Relaxed structures: Ibam SiS2(010) on P42/nmc HfO2(001)

2 cells of SiS2(010) on 5 of HfO2(001), with [10-1] along [120]; the film is strained by +2.0% and +1.0% in the plane and −1.7% along its normal. The learned potential PET-MAD placed the film on the substrate, for up to three pairs of terminations. DFT then relaxed up to 6 Å on each side of the interface, with the rest of the substrate held and the rest of the film rigid, and the same atoms of each slab alone.

The interface (35 Hf, 70 O, 32 S and 16 Si atoms), relaxed in r2SCAN+rVV10:
153
Lattice="3.5642 7.1284 0 -7.1284 3.5642 0 0 0 50.4" pbc="T T F"
O -5.373 3.572 6.78
O -1.809 3.572 6.78
O 1.755 3.572 6.78
O -1.809 7.136 6.78
O 1.755 7.136 6.78
Hf -1.805 1.789 7.724
Hf -5.369 5.354 7.724
Hf -1.805 5.354 7.724
Hf 1.76 5.354 7.724
Hf -1.805 8.918 7.724
O -0.022 1.791 8.658
O -3.586 5.355 8.658
O -0.022 5.355 8.658
O -3.586 8.92 8.658
O -0.022 8.92 8.658
O -5.367 3.571 9.389
O -1.803 3.571 9.389
O 1.761 3.571 9.389
O -1.803 7.135 9.389
O 1.761 7.135 9.389
Hf -3.588 3.565 10.362
Hf -0.024 3.565 10.362
Hf -3.588 7.129 10.362
Hf -0.024 7.129 10.362
Hf 3.541 7.129 10.362
O -0.004 1.783 11.361
O -3.569 5.347 11.361
O -0.004 5.347 11.361
O -3.569 8.911 11.361
O -0.004 8.911 11.361
O -5.345 3.564 11.959
O -1.78 3.564 11.959
O -5.345 7.129 11.959
O -1.78 7.129 11.959
O 1.784 7.129 11.959
Hf -1.782 1.782 12.972
Hf -5.346 5.346 12.972
Hf -1.782 5.346 12.972
Hf 1.782 5.346 12.972
Hf -1.782 8.911 12.972
O -3.564 1.782 14.01
O 0 1.782 14.01
O -3.564 5.346 14.01
O 0 5.346 14.01
O -3.564 8.911 14.01
O -5.346 3.564 14.51
O -1.782 3.564 14.51
O 1.782 3.564 14.51
O -1.782 7.128 14.51
O 1.782 7.128 14.51
Hf 0 0 15.548
Hf -3.564 3.564 15.548
Hf 0 3.564 15.548
Hf -3.564 7.128 15.548
Hf 0 7.128 15.548
O -3.564 1.782 16.587
O 0 1.782 16.587
O -3.564 5.346 16.587
O 0 5.346 16.587
O -3.564 8.911 16.587
O -5.346 3.564 17.086
O -1.782 3.564 17.086
O 1.782 3.564 17.086
O -1.782 7.128 17.086
O 1.782 7.128 17.086
Hf -1.782 1.782 18.124
Hf -5.346 5.346 18.124
Hf -1.782 5.346 18.124
Hf 1.782 5.346 18.124
Hf -1.782 8.911 18.124
O -3.564 1.799 19.134
O 0 1.799 19.134
O -3.564 5.365 19.134
O 0 5.367 19.139
O -3.564 8.929 19.137
O -5.345 3.584 19.729
O -1.782 3.587 19.727
O 1.781 3.587 19.73
O -1.783 7.149 19.733
O 1.783 7.148 19.733
Hf 0 0.015 20.732
Hf -3.566 3.587 20.73
Hf -0.005 3.588 20.733
Hf -3.569 7.148 20.73
Hf -0.002 7.142 20.733
O -3.555 1.8 21.697
O -0.004 1.802 21.693
O -3.576 5.37 21.694
O 0.001 5.365 21.71
O -3.553 8.926 21.707
O -5.328 3.584 22.427
O -1.757 3.595 22.424
O -1.745 7.142 22.438
O 1.809 7.137 22.436
O -5.329 7.155 22.436
Hf -1.721 1.803 23.348
Hf -5.289 5.369 23.361
Hf -1.708 5.366 23.378
Hf 1.857 5.364 23.383
Hf -1.709 8.931 23.36
O -3.498 1.843 24.293
O 0.04 1.8 24.285
O -3.517 5.366 24.282
O 0.065 5.366 24.323
O -3.488 8.903 24.308
S 2.69 6.939 27.015
S 1.259 2.789 27.064
S -0.718 8.163 27.22
S -2.484 5 27.269
Si 0.178 1.291 28.162
Si -4.242 5.674 28.283
Si 1.053 7.555 28.253
Si -1.584 6.59 28.374
S -1.487 1.969 29.328
S -5.3 4.133 29.325
S 0.178 5.99 29.43
S -3.327 7.223 29.448
S 1.013 3.276 31.856
S -2.399 4.601 31.858
S 2.947 6.383 31.858
S -0.769 8.623 31.856
Si -3.365 3.045 32.967
Si -0.694 3.938 32.966
Si 1.981 4.827 32.967
Si -2.476 9.285 32.966
S -1.659 2.384 34.074
S -5.07 3.706 34.078
S 0.277 5.488 34.078
S -3.441 7.73 34.074
S 1.165 2.819 36.524
S -2.551 5.058 36.522
S 2.795 6.84 36.522
S -0.617 8.165 36.524
Si 0.199 1.263 37.633
Si -4.258 5.72 37.632
Si -1.583 6.609 37.633
Si 1.088 7.502 37.632
S -1.505 1.924 38.743
S -5.223 4.166 38.74
S 0.123 5.948 38.74
S -3.288 7.27 38.743
S 1.014 3.289 41.275
S -2.388 4.586 41.276
S 2.958 6.369 41.276
S -0.768 8.635 41.275
Si -3.36 3.045 42.401
Si -0.688 3.936 42.401
Si 1.987 4.827 42.401
Si -2.47 9.283 42.401
S -1.662 2.409 43.539
S -5.056 3.678 43.543
S 0.29 5.461 43.543
S -3.444 7.755 43.539

The strained slab of Ibam SiS2(010) alone (32 S and 16 Si atoms), relaxed in r2SCAN+rVV10:
48
Lattice="3.5642 7.1284 0 -7.1284 3.5642 0 0 0 30.24" pbc="T T F"
S 1.189 2.798 6.882
S -2.545 5.089 6.882
S 2.801 6.871 6.882
S -0.593 8.145 6.882
Si 0.213 1.27 8.021
Si -4.243 5.726 8.021
Si -1.569 6.617 8.021
Si 1.103 7.508 8.021
S -1.487 1.919 9.146
S -5.214 4.187 9.147
S 0.133 5.969 9.148
S -3.27 7.265 9.146
S 1.032 3.282 11.672
S -2.379 4.607 11.674
S 2.967 6.389 11.674
S -0.75 8.629 11.672
Si -3.346 3.051 12.783
Si -0.674 3.944 12.782
Si 2 4.833 12.783
Si -2.456 9.291 12.782
S -1.639 2.39 13.89
S -5.05 3.712 13.893
S 0.296 5.494 13.893
S -3.421 7.736 13.89
S 1.185 2.825 16.34
S -2.532 5.064 16.338
S 2.814 6.847 16.338
S -0.597 8.171 16.34
Si 0.218 1.269 17.448
Si -4.239 5.726 17.448
Si -1.564 6.616 17.448
Si 1.108 7.509 17.448
S -1.486 1.93 18.559
S -5.204 4.172 18.556
S 0.143 5.954 18.556
S -3.268 7.276 18.559
S 1.033 3.295 21.09
S -2.369 4.593 21.092
S 2.978 6.375 21.092
S -0.749 8.641 21.09
Si -3.34 3.051 22.217
Si -0.668 3.942 22.216
Si 2.006 4.833 22.217
Si -2.45 9.289 22.216
S -1.643 2.415 23.355
S -5.037 3.685 23.358
S 0.31 5.467 23.358
S -3.425 7.761 23.355
